Relaxed crystal structures

ZnScNb2N5 (P4/mmm), relaxed in r2SCAN:
{"group": "P4/mmm", "cell": {"a": 3.07, "c": 12.369}, "sites": [["Zn", "1a", 0, 0, 0], ["Sc", "1d", 0.5, 0.5, 0.5], ["Nb", "2g", 0, 0, 0.2863], ["N", "1b", 0, 0, 0.5], ["N", "2g", 0, 0, 0.1438], ["N", "2h", 0.5, 0.5, 0.3163]]}

ZnScNb2N5 (Cmcm), relaxed in r2SCAN:
{"group": "Cmcm", "cell": {"a": 3.039, "b": 10.114, "c": 12.862}, "sites": [["Zn", "4a", 0, 0, 0], ["Nb", "8f", 0, 0.2689, 0.1119], ["Sc", "4c", 0, 0.5233, 0.25], ["N", "4c", 0, 0.1799, 0.25], ["N", "8f", 0, 0.3483, 0.5543], ["N", "8f", 0, 0.0927, 0.6459]]}

ZnScNb2N5 (C2/m), relaxed in r2SCAN:
{"group": "C2/m", "cell": {"a": 22.875, "b": 3.089, "c": 6.129, "beta": 97.87}, "sites": [["Zn", "4i", 0.0529, 0, 0.7695], ["Nb", "4i", 0.5799, 0, 0.3013], ["Nb", "4i", 0.1891, 0, 0.0891], ["Sc", "4i", 0.1943, 0, 0.5975], ["N", "4i", 0.4995, 0, 0.7525], ["N", "4i", 0.1056, 0, 0.0703], ["N", "4i", 0.1014, 0, 0.5161], ["N", "4i", 0.7019, 0, 0.8645], ["N", "4i", 0.7025, 0, 0.338]]}

ZnScNb2N5 (C2/m), relaxed in r2SCAN:
{"group": "C2/m", "cell": {"a": 22.252, "b": 3.18, "c": 6.182, "beta": 97.83}, "sites": [["Nb", "4i", 0.0556, 0, 0.7797], ["Sc", "4i", 0.5943, 0, 0.3173], ["Nb", "4i", 0.1962, 0, 0.0863], ["Zn", "4i", 0.1997, 0, 0.5855], ["N", "4i", 0.5055, 0, 0.7511], ["N", "4i", 0.105, 0, 0.0691], ["N", "4i", 0.1055, 0, 0.5533], ["N", "4i", 0.7055, 0, 0.8811], ["N", "4i", 0.7008, 0, 0.3316]]}

ZnScNb2N5 (Cm), relaxed in r2SCAN:
{"group": "Cm", "cell": {"a": 11.178, "b": 3.126, "c": 7.84, "beta": 127.49}, "sites": [["Nb", "2a", 0.2, 0, 0.815], ["Nb", "2a", 0.8098, 0, 0.2445], ["Sc", "2a", 0.4021, 0, 0.6632], ["Zn", "2a", 0.6077, 0, 0.3449], ["N", "2a", 0.6368, 0, 0.9192], ["N", "2a", 0.3891, 0, 0.165], ["N", "2a", 0.7768, 0, 0.7117], ["N", "2a", 0.2131, 0, 0.3127], ["N", "2a", -0.0158, 0, 0.5635]]}

MgScNb2N5 (Cm), relaxed in r2SCAN:
{"group": "Cm", "cell": {"a": 10.621, "b": 3.104, "c": 7.677, "beta": 122.69}, "sites": [["Nb", "2a", 0.2, 0, 0.815], ["Nb", "2a", 0.7539, 0, 0.1999], ["Sc", "2a", 0.3841, 0, 0.6162], ["Mg", "2a", 0.5595, 0, 0.3787], ["N", "2a", 0.6014, 0, 0.883], ["N", "2a", 0.348, 0, 0.1065], ["N", "2a", 0.7682, 0, 0.695], ["N", "2a", 0.1767, 0, 0.2914], ["N", "2a", -0.0388, 0, 0.49]]}

ZnScNb2N5 (Pnma), relaxed in r2SCAN:
{"group": "Pbnm", "cell": {"a": 10.281, "b": 13.486, "c": 6.238}, "sites": [["Nb", "4a", 0, 0, 0], ["Sc", "4c", -0.0158, 0.499, 0.25], ["Nb", "8d", 0.9874, 0.2759, 0.0027], ["Nb", "4c", 0.2536, 0.1022, 0.25], ["Sc", "4c", 0.7841, 0.8743, 0.25], ["Zn", "4c", 0.2569, 0.3637, 0.25], ["Zn", "4c", 0.7356, 0.6328, 0.25], ["N", "4c", 0.8734, 0.0216, 0.25], ["N", "4c", 0.1299, 0.9745, 0.25], ["N", "8d", 0.3646, 0.0614, 0.0155], ["N", "4c", 0.5838, 0.154, 0.25], ["N", "4c", 0.4251, 0.8526, 0.25], ["N", "8d", 0.0804, 0.1487, 0.0078], ["N", "4c", 0.8577, 0.2554, 0.25], ["N", "4c", 0.1518, 0.7404, 0.25]]}

ZnScNb2N5 (P3m1), relaxed in r2SCAN:
{"group": "P3m1", "cell": {"a": 3.161, "c": 12.31}, "sites": [["N", "1a", 0, 0, 0], ["Nb", "1c", "2/3", "1/3", 0.0633], ["N", "1b", "1/3", "2/3", 0.1733], ["Sc", "1a", 0, 0, 0.2898], ["N", "1c", "2/3", "1/3", 0.3809], ["Zn", "1b", "1/3", "2/3", 0.4742], ["N", "1b", "1/3", "2/3", 0.6259], ["Nb", "1a", 0, 0, 0.722], ["N", "1c", "2/3", "1/3", 0.7956]]}

ZnScNb2N5 (P3m1), relaxed in r2SCAN:
{"group": "P3m1", "cell": {"a": 3.093, "c": 90.056}, "sites": [["N", "1a", 0, 0, 0], ["Nb", "1c", "2/3", "1/3", 0.01], ["N", "1b", "1/3", "2/3", 0.0238], ["Zn", "1b", "1/3", "2/3", 0.0446], ["N", "1c", "2/3", "1/3", 0.0573], ["Sc", "1a", 0, 0, 0.0703], ["N", "1b", "1/3", "2/3", 0.0861], ["Nb", "1c", "2/3", "1/3", 0.1004], ["N", "1b", "1/3", "2/3", 0.1153], ["Sc", "1a", 0, 0, 0.1296], ["N", "1c", "2/3", "1/3", 0.1442], ["Nb", "1b", "1/3", "2/3", 0.1587], ["N", "1c", "2/3", "1/3", 0.1738], ["Zn", "1a", 0, 0, 0.1855], ["N", "1a", 0, 0, 0.207], ["Nb", "1c", "2/3", "1/3", 0.2193], ["N", "1b", "1/3", "2/3", 0.2317], ["Zn", "1b", "1/3", "2/3", 0.2531], ["N", "1c", "2/3", "1/3", 0.2648], ["Nb", "1a", 0, 0, 0.2799], ["N", "1c", "2/3", "1/3", 0.2945], ["Sc", "1b", "1/3", "2/3", 0.309], ["N", "1a", 0, 0, 0.3235], ["Nb", "1c", "2/3", "1/3", 0.338], ["N", "1a", 0, 0, 0.3531], ["Zn", "1b", "1/3", "2/3", 0.3648], ["N", "1b", "1/3", "2/3", 0.3863], ["Nb", "1a", 0, 0, 0.3986], ["N", "1c", "2/3", "1/3", 0.411], ["Zn", "1c", "2/3", "1/3", 0.4324], ["N", "1a", 0, 0, 0.4441], ["Nb", "1b", "1/3", "2/3", 0.4592], ["N", "1a", 0, 0, 0.4738], ["Sc", "1c", "2/3", "1/3", 0.4883], ["N", "1b", "1/3", "2/3", 0.5028], ["Nb", "1a", 0, 0, 0.5173], ["N", "1b", "1/3", "2/3", 0.5324], ["Zn", "1c", "2/3", "1/3", 0.5442], ["N", "1c", "2/3", "1/3", 0.5656], ["Nb", "1b", "1/3", "2/3", 0.5779], ["N", "1a", 0, 0, 0.5903], ["Zn", "1a", 0, 0, 0.6117], ["N", "1b", "1/3", "2/3", 0.6235], ["Nb", "1c", "2/3", "1/3", 0.6386], ["N", "1b", "1/3", "2/3", 0.6533], ["Sc", "1a", 0, 0, 0.6674], ["N", "1c", "2/3", "1/3", 0.6823], ["Nb", "1b", "1/3", "2/3", 0.697], ["N", "1c", "2/3", "1/3", 0.7119], ["Sc", "1a", 0, 0, 0.7261], ["N", "1b", "1/3", "2/3", 0.7408], ["Nb", "1c", "2/3", "1/3", 0.7557], ["N", "1b", "1/3", "2/3", 0.7705], ["Sc", "1a", 0, 0, 0.7846], ["N", "1c", "2/3", "1/3", 0.7994], ["Nb", "1b", "1/3", "2/3", 0.8149], ["N", "1a", 0, 0, 0.8246], ["N", "1b", "1/3", "2/3", 0.8592], ["N", "1b", "1/3", "2/3", 0.8713], ["N", "1a", 0, 0, 0.9061], ["N", "1a", 0, 0, 0.9182], ["N", "1c", "2/3", "1/3", 0.953], ["N", "1c", "2/3", "1/3", 0.9651]]}

ZnScNb2N5 (R3m), relaxed in r2SCAN:
{"group": "R3m", "cell": {"a": 3.114, "c": 35.308}, "sites": [["N", "3a", 0, 0, 0], ["Nb", "3a", 0, 0, 0.3684], ["N", "3a", 0, 0, 0.0718], ["Sc", "3a", 0, 0, 0.7758], ["N", "3a", 0, 0, 0.4786], ["Zn", "3a", 0, 0, 0.1733], ["N", "3a", 0, 0, 0.2291], ["Nb", "3a", 0, 0, 0.5917], ["N", "3a", 0, 0, 0.9608]]}

ZnScNb2N5 (Cm), relaxed in r2SCAN:
{"group": "Cm", "cell": {"a": 10.815, "b": 3.141, "c": 7.985, "beta": 125.6}, "sites": [["Nb", "2a", 0.2, 0, 0.825], ["Sc", "2a", 0.7897, 0, 0.2173], ["Nb", "2a", 0.3809, 0, 0.6259], ["Zn", "2a", 0.5781, 0, 0.297], ["N", "2a", 0.6086, 0, 0.8852], ["N", "2a", 0.3648, 0, 0.1151], ["N", "2a", 0.7818, 0, 0.7117], ["N", "2a", 0.2, 0, 0.319], ["N", "2a", 0.9616, 0, 0.5499]]}

ZnScNb2N5 (P-1), relaxed in r2SCAN:
{"group": "P-1", "cell": {"a": 11.538, "b": 6.168, "c": 6.094, "alpha": 90.1, "beta": 97.7, "gamma": 82.31}, "sites": [["Zn", "2i", 0.1065, 0.9722, 0.7583], ["Zn", "2i", 0.1065, 0.4746, 0.7939], ["Nb", "2i", 0.1609, 0.2099, 0.291], ["Nb", "2i", 0.1589, 0.7102, 0.2904], ["Nb", "2i", 0.3816, 0.9041, 0.0874], ["Sc", "2i", 0.3862, 0.4035, 0.0986], ["Sc", "2i", 0.3879, 0.9028, 0.5942], ["Nb", "2i", 0.3831, 0.404, 0.603], ["N", "2i", 1.0003, 0.2499, 0.7493], ["N", "2i", 0.9987, 0.7503, 0.7491], ["N", "2i", 0.2126, 0.9458, 0.0684], ["N", "2i", 0.2028, 0.4499, 0.0898], ["N", "2i", 0.2037, 0.9484, 0.5122], ["N", "2i", 0.2134, 0.4478, 0.5382], ["N", "2i", 0.4068, 0.1483, 0.8515], ["N", "2i", 0.4033, 0.6493, 0.8504], ["N", "2i", 0.402, 0.1495, 0.3506], ["N", "2i", 0.4066, 0.6484, 0.351]]}

ZnScNb2N5 (R-3m), relaxed in r2SCAN:
{"group": "R-3m", "cell": {"a": 6.229, "c": 76.027}, "sites": [["Nb", "3a", 0, 0, 0], ["Nb", "18h", 0.5062, 0.4938, 0.6993], ["Nb", "18h", 0.4984, 0.5016, 0.1009], ["Nb", "9d", 0.5, 0, 0.5], ["Sc", "18h", 0.5029, 0.4971, 0.4004], ["Sc", "6c", 0, 0, 0.8008], ["Zn", "6c", 0, 0, 0.4004], ["Zn", "6c", 0, 0, 0.6777], ["Zn", "6c", 0, 0, 0.125], ["Zn", "6c", 0, 0, 0.4793], ["N", "18h", 0.5165, 0.4835, 0.3506], ["N", "6c", 0, 0, 0.3517], ["N", "18h", 0.4927, 0.5073, 0.0478], ["N", "6c", 0, 0, 0.0495], ["N", "18h", 0.5058, 0.4942, 0.7493], ["N", "6c", 0, 0, 0.7494], ["N", "18h", 0.4879, 0.5121, 0.4469], ["N", "6c", 0, 0, 0.4464], ["N", "18h", 0.513, 0.487, 0.1513], ["N", "6c", 0, 0, 0.1516]]}

ZnScNb2N5 (Cm), relaxed in r2SCAN:
{"group": "Cm", "cell": {"a": 10.384, "b": 4.042, "c": 7.099, "beta": 131.69}, "sites": [["Zn", "2a", 0, 0, 0], ["Sc", "2a", 0.3419, 0, 0.1208], ["Nb", "2a", 0.1261, 0, 0.5108], ["Nb", "2a", 0.4789, 0, 0.6749], ["N", "2a", 0.0716, 0, 0.7637], ["N", "2a", 0.2533, 0, 0.363], ["N", "2a", 0.4084, 0, 0.8743], ["N", "2a", 0.5986, 0, 0.5223], ["N", "2a", 0.9002, 0, 0.1711]]}

ZnScNb2N5 (Cm), relaxed in r2SCAN:
{"group": "Cm", "cell": {"a": 10.568, "b": 4.008, "c": 7.712, "beta": 138.06}, "sites": [["Nb", "2a", 0.025, 0, 0.035], ["Sc", "2a", 0.3913, 0, 0.189], ["Zn", "2a", 0.2005, 0, 0.5609], ["Nb", "2a", 0.5615, 0, 0.7296], ["N", "2a", 0.0914, 0, 0.8328], ["N", "2a", 0.2915, 0, 0.3784], ["N", "2a", 0.4686, 0, 0.9447], ["N", "2a", 0.6547, 0, 0.5925], ["N", "2a", 0.8959, 0, 0.134]]}

ZnScNb2N5 (Cm), relaxed in r2SCAN:
{"group": "Cm", "cell": {"a": 10.559, "b": 3.963, "c": 7.478, "beta": 134.68}, "sites": [["Sc", "2a", 0.99, 0, 0.99], ["Zn", "2a", 0.3346, 0, 0.1442], ["Nb", "2a", 0.1673, 0, 0.543], ["Nb", "2a", 0.5124, 0, 0.6794], ["N", "2a", 0.0957, 0, 0.7743], ["N", "2a", 0.2698, 0, 0.3668], ["N", "2a", 0.4539, 0, 0.875], ["N", "2a", 0.6841, 0, 0.621], ["N", "2a", 0.9295, 0, 0.2032]]}

ZnScNb2N5 (Cm), relaxed in r2SCAN:
{"group": "Cm", "cell": {"a": 5.37, "b": 3.091, "c": 90.064, "beta": 90.06}, "sites": [["Zn", "2a", 0, 0, 0], ["Zn", "2a", 0.0023, 0, 0.1117], ["Zn", "2a", 0.0069, 0, 0.4402], ["Zn", "2a", 0.3328, 0, 0.9325], ["Zn", "2a", 0.3386, 0, 0.3585], ["Zn", "2a", 0.6693, 0, 0.1792], ["Zn", "2a", 0.6716, 0, 0.2909], ["Sc", "2a", 0.0012, 0, 0.0559], ["Sc", "2a", 0.3305, 0, 0.8181], ["Sc", "2a", 0.3317, 0, 0.8767], ["Sc", "2a", 0.3336, 0, 0.7596], ["Sc", "2a", 0.3383, 0, 0.5028], ["Sc", "2a", 0.3398, 0, 0.4148], ["Sc", "2a", 0.6705, 0, 0.2351], ["Nb", "2a", 0.0032, 0, 0.206], ["Nb", "2a", 0.0052, 0, 0.3247], ["Nb", "2a", 0.0217, 0, 0.5334], ["Nb", "2a", 0.3339, 0, 0.0268], ["Nb", "2a", 0.3358, 0, 0.1455], ["Nb", "2a", 0.3377, 0, 0.2641], ["Nb", "2a", 0.6347, 0, 0.7293], ["Nb", "2a", 0.6645, 0, 0.8472], ["Nb", "2a", 0.6665, 0, 0.9662], ["Nb", "2a", 0.6684, 0, 0.0849], ["Nb", "2a", 0.6709, 0, 0.4741], ["Nb", "2a", 0.6725, 0, 0.3852], ["Nb", "2a", 0.9969, 0, 0.7886], ["Nb", "2a", 0.9989, 0, 0.9056], ["N", "2a", 0.0026, 0, 0.1331], ["N", "2a", 0.004, 0, 0.2496], ["N", "2a", 0.0045, 0, 0.2792], ["N", "2a", 0.0054, 0, 0.4615], ["N", "2a", 0.0058, 0, 0.3701], ["N", "2a", 0.0062, 0, 0.3995], ["N", "2a", 0.0056, 0, 0.4894], ["N", "2a", 0.0087, 0, 0.578], ["N", "2a", 0.0088, 0, 0.5902], ["N", "2a", 0.3224, 0, 0.7194], ["N", "2a", 0.3332, 0, 0.9539], ["N", "2a", 0.3347, 0, 0.0704], ["N", "2a", 0.3352, 0, 0.1], ["N", "2a", 0.3365, 0, 0.191], ["N", "2a", 0.337, 0, 0.2206], ["N", "2a", 0.3384, 0, 0.337], ["N", "2a", 0.341, 0, 0.6254], ["N", "2a", 0.3412, 0, 0.6375], ["N", "2a", 0.3447, 0, 0.5433], ["N", "2a", 0.6644, 0, 0.7738], ["N", "2a", 0.6635, 0, 0.8034], ["N", "2a", 0.6652, 0, 0.891], ["N", "2a", 0.6657, 0, 0.9207], ["N", "2a", 0.6672, 0, 0.0117], ["N", "2a", 0.6676, 0, 0.0414], ["N", "2a", 0.6691, 0, 0.1578], ["N", "2a", 0.6719, 0, 0.3124], ["N", "2a", 0.6733, 0, 0.4283], ["N", "2a", 0.6726, 0, 0.5185], ["N", "2a", 0.6728, 0, 0.6727], ["N", "2a", 0.673, 0, 0.6849], ["N", "2a", 0.9967, 0, 0.7449], ["N", "2a", 0.9976, 0, 0.8323], ["N", "2a", 0.9982, 0, 0.862], ["N", "2a", 0.9997, 0, 0.9786]]}

ZnScNb2N5 (P3m1), no spin, relaxed in r2SCAN:
{"group": "P3m1", "cell": {"a": 3.122, "c": 89.277}, "sites": [["N", "1a", 0, 0, 0], ["Nb", "1c", "2/3", "1/3", 0.0099], ["N", "1b", "1/3", "2/3", 0.0237], ["Zn", "1b", "1/3", "2/3", 0.0446], ["N", "1c", "2/3", "1/3", 0.0576], ["Sc", "1a", 0, 0, 0.0704], ["N", "1b", "1/3", "2/3", 0.0865], ["Nb", "1c", "2/3", "1/3", 0.1005], ["N", "1a", 0, 0, 0.1148], ["Sc", "1b", "1/3", "2/3", 0.1296], ["N", "1c", "2/3", "1/3", 0.1441], ["Nb", "1a", 0, 0, 0.1581], ["N", "1b", "1/3", "2/3", 0.1731], ["Zn", "1c", "2/3", "1/3", 0.1852], ["N", "1c", "2/3", "1/3", 0.2066], ["Nb", "1a", 0, 0, 0.219], ["N", "1b", "1/3", "2/3", 0.2315], ["Zn", "1b", "1/3", "2/3", 0.2529], ["N", "1c", "2/3", "1/3", 0.2649], ["Nb", "1a", 0, 0, 0.28], ["N", "1b", "1/3", "2/3", 0.294], ["Sc", "1c", "2/3", "1/3", 0.3087], ["N", "1a", 0, 0, 0.3233], ["Nb", "1b", "1/3", "2/3", 0.3373], ["N", "1c", "2/3", "1/3", 0.3523], ["Zn", "1a", 0, 0, 0.3645], ["N", "1a", 0, 0, 0.3859], ["Nb", "1c", "2/3", "1/3", 0.3984], ["N", "1b", "1/3", "2/3", 0.4108], ["Zn", "1b", "1/3", "2/3", 0.4322], ["N", "1c", "2/3", "1/3", 0.4444], ["Nb", "1a", 0, 0, 0.4594], ["N", "1b", "1/3", "2/3", 0.4734], ["Sc", "1c", "2/3", "1/3", 0.4881], ["N", "1a", 0, 0, 0.5027], ["Nb", "1b", "1/3", "2/3", 0.5167], ["N", "1c", "2/3", "1/3", 0.5317], ["Zn", "1a", 0, 0, 0.5439], ["N", "1a", 0, 0, 0.5653], ["Nb", "1c", "2/3", "1/3", 0.5777], ["N", "1b", "1/3", "2/3", 0.5902], ["Zn", "1b", "1/3", "2/3", 0.6116], ["N", "1c", "2/3", "1/3", 0.6238], ["Nb", "1a", 0, 0, 0.6388], ["N", "1b", "1/3", "2/3", 0.6529], ["Sc", "1c", "2/3", "1/3", 0.6674], ["N", "1a", 0, 0, 0.6821], ["Nb", "1b", "1/3", "2/3", 0.6965], ["N", "1c", "2/3", "1/3", 0.7109], ["Sc", "1a", 0, 0, 0.7254], ["N", "1b", "1/3", "2/3", 0.74], ["Nb", "1c", "2/3", "1/3", 0.7546], ["N", "1a", 0, 0, 0.7689], ["Sc", "1b", "1/3", "2/3", 0.7827], ["N", "1c", "2/3", "1/3", 0.7982], ["Nb", "1a", 0, 0, 0.8134], ["N", "1b", "1/3", "2/3", 0.823], ["N", "1a", 0, 0, 0.8578], ["N", "1a", 0, 0, 0.8701], ["N", "1b", "1/3", "2/3", 0.905], ["N", "1b", "1/3", "2/3", 0.9173], ["N", "1c", "2/3", "1/3", 0.9526], ["N", "1c", "2/3", "1/3", 0.9649]]}

ZnScNb2N5 (P2/m), relaxed in r2SCAN:
{"group": "P2/m", "cell": {"a": 11.57, "b": 3.459, "c": 12.1, "beta": 108.94}, "sites": [["Zn", "2m", 0.1186, 0, 0.3653], ["Zn", "2m", 0.3503, 0, 0.5775], ["Sc", "2m", 0.2219, 0, 0.146], ["Sc", "2m", 0.2861, 0, 0.832], ["Nb", "2n", 0.0266, 0.5, 0.882], ["Nb", "2n", 0.1118, 0.5, 0.6203], ["Nb", "2n", 0.3912, 0.5, 0.3775], ["Nb", "2n", 0.4082, 0.5, 0.0674], ["N", "2m", 0.0494, 0, 0.1882], ["N", "2m", 0.2051, 0, 0.6306], ["N", "2m", 0.3017, 0, 0.3786], ["N", "2m", 0.323, 0, 0.0178], ["N", "2n", 0.0653, 0.5, 0.4229], ["N", "2n", 0.1217, 0.5, 0.042], ["N", "2n", 0.1548, 0.5, 0.7949], ["N", "2n", 0.351, 0.5, 0.2078], ["N", "2n", 0.4179, 0.5, 0.8827], ["N", "2n", 0.4332, 0.5, 0.5774]]}

MgScNb2N5 (P2/m), relaxed in r2SCAN:
{"group": "P2/m", "cell": {"a": 11.754, "b": 3.475, "c": 12.061, "beta": 109.28}, "sites": [["Mg", "2m", 0.1225, 0, 0.3687], ["Mg", "2m", 0.3517, 0, 0.5775], ["Sc", "2m", 0.2212, 0, 0.1423], ["Sc", "2m", 0.2832, 0, 0.8332], ["Nb", "2n", 0.0252, 0.5, 0.8802], ["Nb", "2n", 0.1105, 0.5, 0.6192], ["Nb", "2n", 0.3916, 0.5, 0.3785], ["Nb", "2n", 0.4103, 0.5, 0.069], ["N", "2m", 0.0516, 0, 0.1878], ["N", "2m", 0.2016, 0, 0.6287], ["N", "2m", 0.3056, 0, 0.3849], ["N", "2m", 0.3261, 0, 0.0191], ["N", "2n", 0.0619, 0.5, 0.4227], ["N", "2n", 0.121, 0.5, 0.0401], ["N", "2n", 0.1546, 0.5, 0.7964], ["N", "2n", 0.3489, 0.5, 0.2066], ["N", "2n", 0.4177, 0.5, 0.8812], ["N", "2n", 0.4381, 0.5, 0.5792]]}

ZnScNb2N5 (P2/m), relaxed in r2SCAN+rVV10:
{"group": "P2/m", "cell": {"a": 11.544, "b": 3.452, "c": 12.065, "beta": 108.95}, "sites": [["Zn", "2m", 0.1185, 0, 0.3657], ["Zn", "2m", 0.3509, 0, 0.5783], ["Sc", "2m", 0.2217, 0, 0.1467], ["Sc", "2m", 0.2865, 0, 0.8316], ["Nb", "2n", 0.0269, 0.5, 0.8819], ["Nb", "2n", 0.1119, 0.5, 0.6199], ["Nb", "2n", 0.3908, 0.5, 0.3779], ["Nb", "2n", 0.4077, 0.5, 0.0672], ["N", "2m", 0.0491, 0, 0.1886], ["N", "2m", 0.2054, 0, 0.6305], ["N", "2m", 0.3009, 0, 0.3784], ["N", "2m", 0.3221, 0, 0.0174], ["N", "2n", 0.0658, 0.5, 0.4233], ["N", "2n", 0.1219, 0.5, 0.0426], ["N", "2n", 0.1552, 0.5, 0.7949], ["N", "2n", 0.3511, 0.5, 0.208], ["N", "2n", 0.4179, 0.5, 0.8821], ["N", "2n", 0.433, 0.5, 0.5774]]}
